Relaxed point defects in TbIrSe3 (Pnma)

Each is one defect in a periodic cell, named by the atoms that it adds and removes. Nearby atoms may have rearranged, and its site needn't be the most stable one. Unless it was free, the lattice is the bulk crystal's, which may come from another functional.

Se in place of one Ir atom (Ir15Se49Tb16, charge -1), relaxed in r2SCAN+rVV10:
80
Lattice="8.2947 -7.8076 0 8.2947 7.8076 0 0 0 12.812" pbc="T T T"
Se 5.31 0.973 0.007
Se 5.387 4.911 0.003
Se 13.745 0.97 0.055
Ir 9.803 -2.851 0.502
Ir 9.808 0.976 0.515
Ir 9.809 4.804 0.497
Se 8.419 -0.94 1.31
Se 8.422 2.895 1.309
Se 8.23 -4.461 1.394
Se 8.239 6.416 1.388
Se 1.038 0.973 1.611
Tb 4.966 -1.019 2.11
Tb 4.954 2.934 2.112
Tb 13.237 -1.005 2.184
Tb 13.234 2.921 2.185
Se 10.949 -2.935 2.757
Se 10.961 0.974 2.763
Se 10.955 4.884 2.753
Se 2.93 0.955 3.085
Se 6.786 0.976 3.622
Se 6.751 -2.912 3.7
Se 15.005 0.975 3.656
Se 6.75 4.863 3.698
Tb 9.002 -4.899 4.189
Tb 9.069 -0.956 4.194
Tb 9.075 2.95 4.194
Tb 8.999 6.895 4.181
Se 4.298 -0.989 5.077
Se 12.552 -0.997 5.079
Se 4.297 2.943 5.076
Se 12.553 2.946 5.079
Ir 5.633 -2.917 5.915
Ir 5.637 0.977 5.877
Ir 13.886 0.974 5.877
Ir 5.632 4.871 5.916
Se 9.474 -2.928 6.295
Se 1.173 0.978 6.322
Se 9.481 0.984 6.31
Se 9.481 4.893 6.292
Se 7.069 -4.9 6.487
Se 7.099 -0.967 6.477
Se 15.367 -0.962 6.486
Se 7.099 2.92 6.476
Ir 10.929 -4.876 6.901
Ir 2.639 -0.97 6.904
Ir 10.925 -0.976 6.934
Ir 10.928 2.937 6.934
Se 12.275 -2.925 7.748
Se 3.991 0.984 7.74
Se 12.28 0.979 7.736
Se 3.986 -2.917 7.752
Tb 7.513 -2.932 8.58
Tb 7.523 0.965 8.608
Tb 7.518 4.863 8.576
Tb 7.522 -6.823 8.656
Se 9.774 -4.849 9.133
Se 1.479 -1.008 9.135
Se 9.795 -0.969 9.185
Se 9.799 2.918 9.183
Se 5.683 -4.887 10.008
Se 5.661 -0.972 9.994
Se 13.981 -0.969 10.001
Se 5.66 2.915 9.996
Tb 3.406 -2.914 10.624
Tb 11.718 -2.935 10.62
Tb 11.719 0.976 10.592
Tb 3.096 0.976 10.674
Se 8.31 -6.838 11.412
Se 8.2 -2.888 11.435
Se 8.202 4.831 11.431
Se 8.175 0.972 11.47
Ir 6.886 -4.872 12.226
Ir 6.802 -0.971 12.243
Ir 15.184 -0.994 12.223
Ir 6.803 2.915 12.244
Se 11.221 -4.827 12.686
Se 2.936 -1.025 12.689
Se 11.295 -0.948 12.718
Se 11.296 2.897 12.718
Se 5.384 -2.969 12.811

Se in place of one Ir atom (Ir15Se49Tb16, charge -3), relaxed in r2SCAN+rVV10:
80
Lattice="8.2947 -7.8076 0 8.2947 7.8076 0 0 0 12.812" pbc="T T T"
Se 5.384 -2.952 0.013
Se 5.295 0.967 0.006
Se 13.759 0.964 0.033
Ir 9.788 -2.836 0.51
Ir 9.818 0.975 0.521
Ir 9.786 4.787 0.488
Se 8.415 -0.931 1.316
Se 8.414 2.885 1.311
Se 8.181 -4.455 1.398
Se 8.129 6.36 1.352
Se 8.84 -6.948 1.591
Tb 4.874 -0.952 2.159
Tb 13.315 -1.015 2.182
Tb 4.871 2.882 2.151
Tb 13.341 2.938 2.178
Se 10.951 4.874 2.738
Se 10.956 -2.904 2.757
Se 10.989 0.978 2.76
Se 3.088 1.009 3.145
Se 6.84 0.978 3.647
Se 6.762 -2.903 3.733
Se 14.994 0.977 3.736
Se 6.757 4.858 3.736
Tb 9.126 -4.956 4.116
Tb 9.116 6.991 4.073
Tb 9.08 -0.955 4.198
Tb 9.088 2.963 4.196
Se 4.347 -1.003 5.099
Se 12.576 -0.989 5.103
Se 4.348 2.969 5.099
Se 12.573 2.954 5.098
Ir 5.675 0.983 5.9
Ir 13.893 0.982 5.926
Ir 5.663 -2.92 5.958
Ir 5.666 4.886 5.961
Se 9.494 -2.937 6.278
Se 1.211 0.985 6.297
Se 9.495 0.987 6.311
Se 9.502 4.915 6.26
Se 7.122 -4.907 6.471
Se 7.125 -0.969 6.495
Se 15.424 -0.937 6.467
Se 7.126 2.927 6.492
Ir 10.956 -4.873 6.898
Ir 2.667 -0.964 6.897
Ir 10.93 -0.977 6.94
Ir 10.928 2.947 6.939
Se 3.984 -2.914 7.773
Se 12.277 -2.925 7.767
Se 4.01 0.987 7.753
Se 12.256 0.986 7.78
Tb 7.525 4.89 8.549
Tb 7.506 -6.832 8.59
Tb 7.517 -2.95 8.568
Tb 7.526 0.967 8.611
Se 9.775 -4.853 9.118
Se 1.485 -1.011 9.122
Se 9.789 -0.975 9.186
Se 9.79 2.927 9.184
Se 13.939 -0.972 9.938
Se 5.661 -4.885 9.977
Se 5.665 -0.978 9.994
Se 5.659 2.92 9.991
Tb 11.693 -2.956 10.637
Tb 3.403 -2.912 10.646
Tb 11.715 0.967 10.602
Tb 3.025 0.977 10.707
Se 8.265 -6.844 11.323
Se 8.198 -2.881 11.432
Se 8.189 4.804 11.408
Se 8.176 0.969 11.473
Ir 15.15 -1.033 12.147
Ir 6.88 -4.861 12.189
Ir 6.799 -0.967 12.244
Ir 6.793 2.903 12.24
Se 11.161 -4.853 12.699
Se 2.879 -1.011 12.691
Se 11.305 -0.949 12.724
Se 11.31 2.899 12.73
Se 5.366 4.885 12.807

Se in place of one Ir atom (Ir15Se49Tb16, charge -2, atomic moments summing to 0.7 μB), relaxed in r2SCAN+rVV10:
80
Lattice="8.2947 -7.8076 0 8.2947 7.8076 0 0 0 12.812" pbc="T T T"
Se 5.385 -2.961 0.011
Se 5.3 0.969 0.005
Se 13.747 0.964 0.045
Ir 9.789 -2.847 0.514
Ir 9.811 0.973 0.519
Ir 9.791 4.793 0.49
Se 8.413 -0.936 1.316
Se 8.413 2.888 1.31
Se 8.211 -4.477 1.407
Se 8.175 6.391 1.36
Se 9.117 -6.947 1.597
Tb 4.912 -0.977 2.14
Tb 4.912 2.909 2.131
Tb 13.27 -1.01 2.184
Tb 13.292 2.934 2.181
Se 10.945 4.887 2.743
Se 10.951 -2.915 2.761
Se 10.974 0.979 2.761
Se 3.025 1.02 3.125
Se 6.814 0.979 3.638
Se 6.756 -2.902 3.715
Se 15.001 0.98 3.686
Se 6.755 4.861 3.716
Tb 9.062 6.952 4.127
Tb 9.07 -4.92 4.16
Tb 9.073 -0.951 4.195
Tb 9.081 2.957 4.194
Se 4.325 -0.995 5.09
Se 12.565 -0.993 5.09
Se 4.327 2.955 5.089
Se 12.563 2.956 5.086
Ir 5.651 -2.916 5.938
Ir 5.661 0.98 5.892
Ir 13.89 0.981 5.893
Ir 5.654 4.882 5.94
Se 9.486 -2.931 6.288
Se 1.195 0.985 6.313
Se 9.49 0.986 6.311
Se 9.493 4.907 6.273
Se 7.097 -4.902 6.477
Se 7.115 -0.967 6.489
Se 15.4 -0.943 6.472
Se 7.115 2.924 6.485
Ir 10.947 -4.872 6.9
Ir 2.655 -0.966 6.901
Ir 10.929 -0.976 6.937
Ir 10.929 2.944 6.935
Se 4.002 0.986 7.749
Se 3.987 -2.915 7.762
Se 12.28 -2.922 7.758
Se 12.273 0.986 7.752
Tb 7.511 -6.83 8.618
Tb 7.513 -2.942 8.576
Tb 7.525 0.967 8.61
Tb 7.518 4.879 8.559
Se 9.774 -4.851 9.124
Se 1.481 -1.011 9.128
Se 9.793 -0.972 9.186
Se 9.797 2.922 9.182
Se 5.673 -4.888 9.998
Se 5.663 -0.977 9.995
Se 13.953 -0.972 9.964
Se 5.657 2.917 9.993
Tb 3.409 -2.917 10.633
Tb 11.699 -2.949 10.628
Tb 11.713 0.971 10.596
Tb 3.059 0.975 10.689
Se 8.277 -6.845 11.357
Se 8.196 -2.89 11.439
Se 8.191 4.814 11.415
Se 8.174 0.969 11.472
Ir 6.885 -4.874 12.215
Ir 6.799 -0.97 12.245
Ir 15.16 -1.015 12.179
Ir 6.795 2.908 12.24
Se 11.184 -4.846 12.694
Se 2.908 -1.025 12.684
Se 11.295 -0.953 12.723
Se 11.3 2.898 12.727
Se 5.371 4.895 12.81

Tb in place of one Se atom (Ir16Se47Tb17, charge +1), loosely relaxed in r2SCAN+rVV10:
80
Lattice="8.2947 -7.8076 0 8.2947 7.8076 0 0 0 12.812" pbc="T T T"
Se 5.495 0.959 0.01
Se 5.274 -3.098 0.137
Se 13.562 -2.79 0.123
Se 13.678 0.959 0.171
Ir 9.825 -2.961 0.525
Ir 1.533 0.964 0.52
Ir 9.889 0.962 0.522
Ir 9.824 4.889 0.53
Se 8.461 -0.987 1.243
Se 8.465 2.917 1.246
Se 8.463 -4.907 1.326
Se 8.46 6.841 1.324
Tb 4.954 -1.008 2.146
Tb 4.943 2.902 2.144
Tb 13.156 -0.964 2.313
Tb 13.149 2.883 2.319
Se 10.936 -2.944 2.79
Se 2.675 0.962 2.768
Se 10.935 4.879 2.793
Se 10.959 0.955 2.984
Se 6.777 -2.979 3.602
Se 6.81 0.958 3.559
Se 6.777 4.897 3.595
Se 15.078 0.96 3.659
Tb 9.075 -4.882 4.212
Tb 9.081 -0.973 4.155
Tb 9.103 2.916 4.157
Tb 9.071 6.829 4.211
Se 4.261 -1.023 5.043
Se 4.264 2.929 5.039
Se 12.529 -0.989 5.165
Se 12.521 2.901 5.168
Ir 5.642 0.954 5.787
Ir 5.62 -2.972 5.857
Ir 13.917 0.957 5.913
Ir 5.625 4.881 5.854
Se 9.503 -2.929 6.346
Se 1.217 0.962 6.328
Se 9.497 4.853 6.347
Se 7.098 -1.059 6.365
Se 9.45 0.955 6.364
Se 7.1 2.961 6.351
Se 7.1 -4.904 6.481
Se 15.394 -0.993 6.482
Ir 10.967 -4.885 6.927
Ir 2.668 -1.003 6.931
Ir 10.922 -0.966 7.018
Ir 10.911 2.886 7.022
Se 4.016 -2.953 7.749
Se 12.321 -2.937 7.745
Se 4.044 0.961 7.692
Se 12.303 0.962 7.783
Tb 7.154 0.967 8.255
Tb 7.573 -6.864 8.605
Tb 7.551 -2.956 8.599
Tb 7.554 4.847 8.599
Se 9.838 -4.894 9.179
Se 1.538 -1.004 9.184
Se 9.714 -0.908 9.302
Se 9.707 2.822 9.308
Se 5.701 -4.879 10.035
Se 5.715 -0.998 10.012
Se 13.993 -1.008 10.032
Se 5.735 2.904 10.014
Tb 3.41 -2.93 10.613
Tb 11.685 -2.927 10.604
Tb 3.425 0.973 10.61
Tb 11.891 0.979 10.657
Tb 8.282 0.951 11.325
Se 8.198 -6.847 11.48
Se 8.185 -3.017 11.487
Se 8.183 4.935 11.491
Ir 6.823 -4.922 12.307
Ir 6.805 -1.138 12.283
Ir 15.112 -0.963 12.305
Ir 6.8 3.068 12.302
Se 11.29 -4.902 12.718
Se 2.995 -0.978 12.723
Se 11.271 -0.995 12.73
Se 11.269 2.917 12.742

Tb in place of one Se atom (Ir16Se47Tb17, charge +3), relaxed in r2SCAN+rVV10:
80
Lattice="8.2947 -7.8076 0 8.2947 7.8076 0 0 0 12.812" pbc="T T T"
Se 5.489 0.977 0.004
Se 5.278 -3.111 0.117
Se 13.576 -2.758 0.107
Se 13.68 0.977 0.181
Ir 9.811 -2.932 0.513
Ir 1.528 0.982 0.525
Ir 9.802 4.898 0.512
Ir 9.989 0.993 0.623
Se 8.458 -0.954 1.249
Se 8.448 2.93 1.242
Se 8.455 -4.888 1.32
Se 8.451 6.858 1.322
Tb 4.919 -1.001 2.179
Tb 4.916 2.917 2.176
Tb 13.185 -0.955 2.34
Tb 13.15 2.878 2.347
Se 10.935 -2.914 2.775
Se 2.665 0.98 2.77
Se 10.922 4.871 2.777
Se 10.955 0.955 3.029
Se 6.763 -2.972 3.584
Se 6.797 0.969 3.562
Se 6.769 4.9 3.588
Se 15.073 0.973 3.658
Tb 9.07 -4.865 4.215
Tb 9.058 -0.958 4.187
Tb 9.079 2.929 4.181
Tb 9.064 6.84 4.217
Se 4.24 -1.006 5.043
Se 4.241 2.939 5.049
Se 12.504 -0.975 5.183
Se 12.49 2.907 5.185
Ir 5.6 -2.961 5.834
Ir 5.624 0.965 5.786
Ir 5.608 4.889 5.842
Ir 13.901 0.965 5.905
Se 1.199 0.978 6.33
Se 9.488 -2.913 6.354
Se 7.067 -1.046 6.368
Se 9.435 0.971 6.393
Se 7.075 2.967 6.357
Se 9.484 4.861 6.355
Se 7.08 -4.89 6.465
Se 15.378 -0.984 6.466
Ir 10.948 -4.872 6.933
Ir 2.65 -0.99 6.928
Ir 10.906 -0.954 7.032
Ir 10.899 2.896 7.044
Se 4.012 -2.933 7.735
Se 12.315 -2.93 7.734
Se 4.026 0.969 7.69
Se 12.297 0.97 7.778
Tb 7.143 0.974 8.279
Tb 7.56 -6.85 8.592
Tb 7.538 -2.944 8.589
Tb 7.537 4.864 8.586
Se 9.818 -4.869 9.184
Se 1.522 -0.982 9.178
Se 9.687 -0.877 9.329
Se 9.683 2.832 9.339
Se 5.705 -4.864 10.019
Se 5.711 -0.985 10.032
Se 13.995 -0.994 10.019
Se 5.709 2.928 10.02
Tb 3.395 -2.889 10.559
Tb 11.682 -2.923 10.568
Tb 3.397 0.994 10.6
Tb 11.952 0.997 10.625
Tb 8.358 0.958 11.396
Se 8.21 -6.834 11.476
Se 8.163 -3.007 11.497
Se 8.156 4.963 11.491
Ir 6.816 -4.925 12.299
Ir 6.781 -1.127 12.307
Ir 15.106 -0.927 12.3
Ir 6.777 3.083 12.293
Se 11.274 -4.881 12.719
Se 2.976 -0.969 12.717
Se 11.295 -1.004 12.702
Se 11.273 2.979 12.685

Tb in place of one Se atom (Ir16Se47Tb17, charge +5), loosely relaxed in r2SCAN+rVV10:
80
Lattice="8.2947 -7.8076 0 8.2947 7.8076 0 0 0 12.812" pbc="T T T"
Se 5.346 -2.93 0.039
Se 5.369 0.969 0.024
Se 13.64 0.973 0.016
Se 5.35 4.869 0.035
Ir 9.77 -2.942 0.548
Ir 9.766 4.887 0.54
Ir 1.448 0.973 0.593
Ir 9.774 0.97 0.567
Se 8.336 -4.885 1.244
Se 8.336 6.835 1.24
Se 8.389 -0.993 1.304
Se 8.388 2.939 1.296
Tb 4.984 2.908 2.143
Tb 4.98 -0.989 2.151
Tb 13.283 -0.987 2.184
Tb 13.269 2.903 2.19
Se 10.987 -2.881 2.765
Se 2.615 0.972 2.849
Se 10.975 0.979 2.789
Se 10.972 4.838 2.757
Se 6.79 -2.913 3.641
Se 6.825 0.973 3.578
Se 6.798 4.854 3.648
Se 15.238 0.972 3.733
Tb 9.095 -4.686 3.966
Tb 9.092 6.648 3.989
Tb 9.079 -0.912 4.146
Tb 9.084 2.883 4.149
Se 4.361 -0.999 5.036
Se 4.377 2.951 5.036
Se 12.629 -0.939 5.082
Se 12.623 2.889 5.08
Ir 5.688 0.972 5.816
Ir 5.675 -2.974 5.914
Ir 13.998 0.973 5.914
Ir 5.677 4.917 5.92
Se 9.581 -2.9 6.271
Se 9.498 0.978 6.324
Se 9.578 4.86 6.282
Se 7.133 -0.987 6.465
Se 7.137 2.927 6.468
Se 7.191 -4.934 6.554
Se 15.491 -0.921 6.557
Ir 11.084 -4.786 6.845
Ir 2.776 -1.058 6.852
Ir 10.999 2.905 6.95
Tb 9.325 -6.823 7.032
Ir 11.007 -0.942 6.952
Se 4.028 0.982 7.623
Se 4.085 -3.065 7.75
Se 12.373 -2.779 7.744
Se 12.319 0.986 7.744
Tb 7.598 -2.894 8.611
Tb 7.51 0.958 8.616
Tb 7.602 4.809 8.608
Tb 15.02 0.961 9.041
Se 9.833 -4.907 9.09
Se 1.528 -0.933 9.097
Se 9.794 -0.985 9.161
Se 9.795 2.934 9.163
Se 5.418 -4.713 10.047
Se 13.701 -1.149 10.05
Se 5.639 -0.998 9.98
Se 5.635 2.945 9.975
Tb 3.457 0.99 10.59
Tb 11.505 -2.966 10.692
Tb 3.218 -2.866 10.689
Tb 11.43 0.985 10.696
Se 8.224 -6.832 11.438
Se 8.189 -2.93 11.46
Se 8.192 0.967 11.479
Se 8.187 4.878 11.451
Ir 6.777 -4.874 12.172
Ir 6.807 -0.987 12.23
Ir 15.071 -0.986 12.172
Ir 6.806 2.925 12.221
Se 11.225 -4.919 12.777
Se 11.229 -0.988 12.801
Se 2.932 -0.935 12.784
Se 11.227 2.937 12.798

Tb in place of one Se atom (Ir16Se47Tb17, charge -1), loosely relaxed in r2SCAN+rVV10:
80
Lattice="8.2947 -7.8076 0 8.2947 7.8076 0 0 0 12.812" pbc="T T T"
Se 5.295 -3.076 0.175
Se 13.576 -2.823 0.172
Se 13.674 0.963 0.174
Ir 9.811 -2.945 0.515
Ir 1.531 0.963 0.529
Ir 9.875 0.968 0.476
Ir 9.816 4.875 0.519
Se 8.442 -0.955 1.235
Se 8.455 2.881 1.238
Se 8.457 -4.901 1.326
Se 8.455 6.831 1.328
Tb 5.015 -1.003 2.11
Tb 4.997 2.916 2.11
Tb 13.124 -0.956 2.257
Tb 13.131 2.894 2.274
Se 10.912 -2.941 2.79
Se 2.677 0.963 2.773
Se 10.918 4.876 2.792
Se 10.958 0.957 3.022
Se 6.779 -2.976 3.621
Se 6.807 0.96 3.572
Se 6.779 4.9 3.616
Se 15.078 0.963 3.66
Tb 9.09 -0.963 4.139
Tb 9.092 2.908 4.14
Tb 9.067 -4.884 4.201
Tb 9.063 6.83 4.201
Se 4.263 -1.03 5.04
Se 4.264 2.931 5.037
Se 12.543 -0.998 5.146
Se 12.539 2.904 5.148
Ir 5.636 0.952 5.796
Ir 5.624 -2.972 5.875
Ir 13.921 0.956 5.917
Ir 5.627 4.88 5.871
Se 9.498 -2.933 6.337
Se 1.215 0.961 6.326
Se 9.493 4.853 6.339
Se 7.103 -1.052 6.373
Se 9.443 0.955 6.359
Se 7.101 2.953 6.37
Se 7.102 -4.906 6.495
Se 15.395 -0.995 6.494
Ir 10.964 -4.884 6.929
Ir 2.666 -1.006 6.931
Ir 10.917 -0.968 6.999
Ir 10.913 2.887 6.999
Se 4.032 0.96 7.699
Se 4.006 -2.959 7.758
Se 12.308 -2.93 7.756
Se 12.294 0.96 7.779
Tb 7.152 0.963 8.284
Tb 7.579 -6.867 8.614
Tb 7.555 -2.946 8.611
Tb 7.558 4.838 8.616
Se 9.84 -4.892 9.183
Se 1.54 -1.008 9.186
Se 9.732 -0.922 9.275
Se 9.73 2.831 9.287
Se 5.705 -4.886 10.031
Se 5.69 -1.003 9.989
Se 13.998 -1.008 10.035
Se 5.713 2.903 9.997
Tb 3.422 0.976 10.622
Tb 3.432 -2.938 10.663
Tb 11.712 -2.918 10.658
Tb 11.882 0.978 10.692
Tb 8.324 0.964 11.3
Se 8.201 -6.851 11.482
Se 8.171 -2.997 11.482
Se 8.17 4.915 11.489
Ir 6.837 -4.921 12.297
Ir 6.792 -1.094 12.259
Ir 15.124 -0.971 12.302
Ir 6.792 3.02 12.28
Se 11.284 -4.898 12.733
Se 2.992 -0.98 12.737
Se 11.264 -0.974 12.755
Se 5.499 0.96 12.798
Se 11.267 2.906 12.766

Tb in place of one Se atom (Ir16Se47Tb17, charge -3), relaxed in r2SCAN+rVV10:
80
Lattice="8.2947 -7.8076 0 8.2947 7.8076 0 0 0 12.812" pbc="T T T"
Se 5.351 0.977 0.047
Se 5.327 -2.912 0.079
Se 13.596 0.972 0.084
Se 5.335 4.85 0.07
Ir 9.802 -2.926 0.51
Ir 1.53 0.985 0.51
Ir 9.785 0.984 0.511
Ir 9.789 4.892 0.51
Se 8.471 -4.882 1.34
Se 8.429 -0.977 1.303
Se 8.426 2.938 1.302
Se 8.464 6.854 1.343
Tb 4.9 -0.999 2.207
Tb 13.238 -0.991 2.204
Tb 4.911 2.92 2.204
Tb 13.245 2.899 2.212
Se 10.955 4.865 2.749
Se 10.973 -2.918 2.751
Se 2.686 0.968 2.765
Se 10.931 0.974 2.756
Se 6.825 -2.927 3.583
Se 6.811 0.967 3.58
Se 15.078 0.966 3.569
Se 6.821 4.862 3.569
Tb 9.116 -4.879 4.171
Tb 9.113 -0.992 4.183
Tb 9.102 2.943 4.174
Tb 9.12 6.836 4.169
Se 4.295 -1.001 5.057
Se 12.575 -0.985 5.05
Se 4.294 2.946 5.056
Se 12.582 2.932 5.059
Ir 5.688 -2.931 5.814
Ir 5.661 0.97 5.826
Ir 13.908 0.977 5.806
Ir 5.691 4.874 5.803
Se 9.557 -2.904 6.33
Se 9.502 0.976 6.31
Se 9.556 4.846 6.324
Se 7.128 -0.988 6.438
Se 7.128 2.922 6.431
Se 15.451 -0.839 6.544
Se 7.173 -5.048 6.578
Tb 1.121 0.97 6.844
Ir 11.032 -4.778 6.888
Ir 2.738 -1.093 6.889
Ir 10.987 -0.952 6.946
Ir 10.988 2.894 6.95
Se 3.995 0.971 7.657
Se 4.244 -3.149 7.826
Se 12.548 -2.705 7.817
Se 12.36 0.969 7.755
Tb 7.384 4.9 8.545
Tb 7.373 -2.967 8.552
Tb 7.517 0.966 8.558
Tb 15.218 0.961 8.88
Se 9.781 -4.881 9.13
Se 1.452 -0.947 9.12
Se 9.781 -0.982 9.165
Se 9.782 2.942 9.17
Se 5.64 -0.947 10.013
Se 5.643 2.907 10.002
Se 5.545 -4.777 10.202
Se 13.828 -1.08 10.197
Tb 3.315 -2.883 10.565
Tb 11.597 -2.934 10.577
Tb 3.382 1.001 10.557
Tb 11.58 0.988 10.62
Se 8.164 0.968 11.443
Se 8.125 -6.831 11.504
Se 8.137 -2.96 11.462
Se 8.151 4.909 11.462
Ir 6.807 2.924 12.24
Ir 6.768 -4.89 12.348
Ir 6.8 -0.983 12.252
Ir 15.062 -0.971 12.342
Se 11.258 -4.878 12.71
Se 2.958 -0.962 12.703
Se 11.245 -0.972 12.726
Se 11.243 2.945 12.721

Tb in place of one Se atom (Ir16Se47Tb17, charge +2, atomic moments summing to 0.9 μB), loosely relaxed in r2SCAN+rVV10:
80
Lattice="8.2947 -7.8076 0 8.2947 7.8076 0 0 0 12.812" pbc="T T T"
Se 5.484 0.974 0.011
Se 5.279 -3.089 0.119
Se 13.567 -2.768 0.111
Se 13.678 0.975 0.178
Ir 9.814 -2.945 0.52
Ir 1.53 0.98 0.523
Ir 9.809 4.903 0.524
Ir 9.925 0.98 0.56
Se 8.455 2.933 1.249
Se 8.455 -4.893 1.324
Se 8.457 -0.969 1.252
Se 8.453 6.859 1.323
Tb 4.929 -0.997 2.169
Tb 4.923 2.92 2.166
Tb 13.164 -0.954 2.326
Tb 13.151 2.893 2.334
Se 10.93 -2.925 2.783
Se 2.668 0.978 2.77
Se 10.924 4.883 2.787
Se 10.947 0.967 2.991
Se 6.766 -2.967 3.596
Se 6.797 0.97 3.56
Se 6.769 4.907 3.591
Se 15.068 0.973 3.658
Tb 9.068 -4.869 4.215
Tb 9.069 -0.956 4.174
Tb 9.087 2.927 4.173
Tb 9.065 6.845 4.215
Se 4.245 -1.009 5.047
Se 4.248 2.941 5.046
Se 12.51 -0.972 5.172
Se 12.5 2.912 5.177
Ir 5.607 -2.959 5.849
Ir 5.628 0.966 5.787
Ir 5.612 4.893 5.848
Ir 13.904 0.97 5.91
Se 9.49 -2.915 6.349
Se 1.204 0.977 6.332
Se 7.078 -1.045 6.367
Se 9.437 0.97 6.38
Se 7.082 2.972 6.355
Se 9.485 4.865 6.351
Se 7.087 -4.89 6.475
Se 15.381 -0.98 6.474
Ir 10.952 -4.872 6.933
Ir 2.653 -0.991 6.933
Ir 10.907 -0.954 7.028
Ir 10.899 2.898 7.034
Se 4.009 -2.937 7.745
Se 12.314 -2.926 7.739
Se 4.03 0.971 7.693
Se 12.294 0.973 7.781
Tb 7.142 0.977 8.266
Tb 7.562 -6.85 8.599
Tb 7.539 -2.943 8.594
Tb 7.538 4.864 8.594
Se 9.822 -4.874 9.184
Se 1.524 -0.987 9.186
Se 9.695 -0.889 9.316
Se 9.69 2.837 9.325
Se 5.697 -4.866 10.027
Se 5.707 -0.985 10.025
Se 13.989 -0.993 10.027
Se 5.717 2.922 10.021
Tb 3.396 -2.905 10.59
Tb 11.678 -2.919 10.584
Tb 3.404 0.99 10.607
Tb 11.919 0.995 10.643
Tb 8.318 0.969 11.347
Se 8.202 -6.832 11.479
Se 8.168 -3.006 11.494
Se 8.163 4.955 11.494
Ir 6.815 -4.919 12.303
Ir 6.793 -1.122 12.297
Ir 15.106 -0.936 12.303
Ir 6.784 3.08 12.306
Se 11.281 -4.883 12.719
Se 2.985 -0.967 12.722
Se 11.273 -0.993 12.709
Se 11.273 2.951 12.721

Tb in place of one Se atom (Ir16Se47Tb17, charge +4, atomic moments summing to 0.8 μB), loosely relaxed in r2SCAN+rVV10:
80
Lattice="8.2947 -7.8076 0 8.2947 7.8076 0 0 0 12.812" pbc="T T T"
Se 5.364 0.97 0.027
Se 13.639 0.976 0.033
Se 5.348 4.866 0.047
Se 5.346 -2.925 0.05
Ir 9.775 -2.94 0.538
Ir 9.773 4.886 0.532
Ir 1.459 0.975 0.582
Ir 9.778 0.971 0.559
Se 8.36 -4.885 1.265
Se 8.396 -0.992 1.303
Se 8.397 2.938 1.295
Se 8.363 6.835 1.262
Tb 4.968 -0.98 2.159
Tb 13.282 -0.98 2.184
Tb 4.967 2.904 2.154
Tb 13.271 2.902 2.19
Se 10.978 4.838 2.749
Se 10.989 -2.88 2.757
Se 2.615 0.974 2.846
Se 10.971 0.979 2.783
Se 6.795 -2.913 3.63
Se 6.822 0.975 3.582
Se 6.807 4.855 3.626
Se 15.25 0.973 3.734
Tb 9.103 -4.671 4.006
Tb 9.101 6.64 4.021
Tb 9.08 -0.919 4.151
Tb 9.086 2.892 4.151
Se 4.354 -1.014 5.046
Se 4.364 2.97 5.049
Se 12.631 -0.944 5.076
Se 12.622 2.889 5.076
Ir 5.672 0.973 5.816
Ir 5.69 -2.975 5.9
Ir 13.989 0.972 5.901
Ir 5.704 4.918 5.894
Se 9.562 -2.884 6.285
Se 9.495 0.979 6.318
Se 9.566 4.842 6.292
Se 7.127 -0.981 6.458
Se 7.133 2.921 6.458
Se 7.186 -4.951 6.568
Se 15.49 -0.906 6.573
Ir 11.042 -4.783 6.84
Ir 2.75 -1.068 6.851
Ir 10.996 -0.942 6.935
Ir 10.996 2.896 6.946
Tb 9.329 -6.824 7.016
Se 4.002 0.978 7.616
Se 4.098 -3.067 7.748
Se 12.399 -2.782 7.74
Se 12.324 0.976 7.745
Tb 7.576 -2.898 8.604
Tb 7.511 0.959 8.607
Tb 7.575 4.815 8.599
Tb 15.019 0.958 9.017
Se 9.817 -4.903 9.091
Se 1.522 -0.945 9.099
Se 9.792 -0.986 9.152
Se 9.793 2.935 9.161
Se 5.638 -0.988 9.984
Se 5.635 2.937 9.98
Se 5.439 -4.719 10.074
Se 13.724 -1.141 10.084
Tb 3.446 0.991 10.581
Tb 11.524 -2.963 10.665
Tb 3.239 -2.867 10.669
Tb 11.447 0.983 10.688
Se 8.212 -6.834 11.445
Se 8.183 -2.932 11.46
Se 8.188 0.967 11.473
Se 8.179 4.881 11.453
Ir 6.783 -4.873 12.204
Ir 6.805 -0.984 12.235
Ir 15.073 -0.984 12.205
Ir 6.804 2.924 12.228
Se 11.229 -4.914 12.763
Se 11.233 -0.989 12.788
Se 2.937 -0.939 12.769
Se 11.232 2.937 12.785
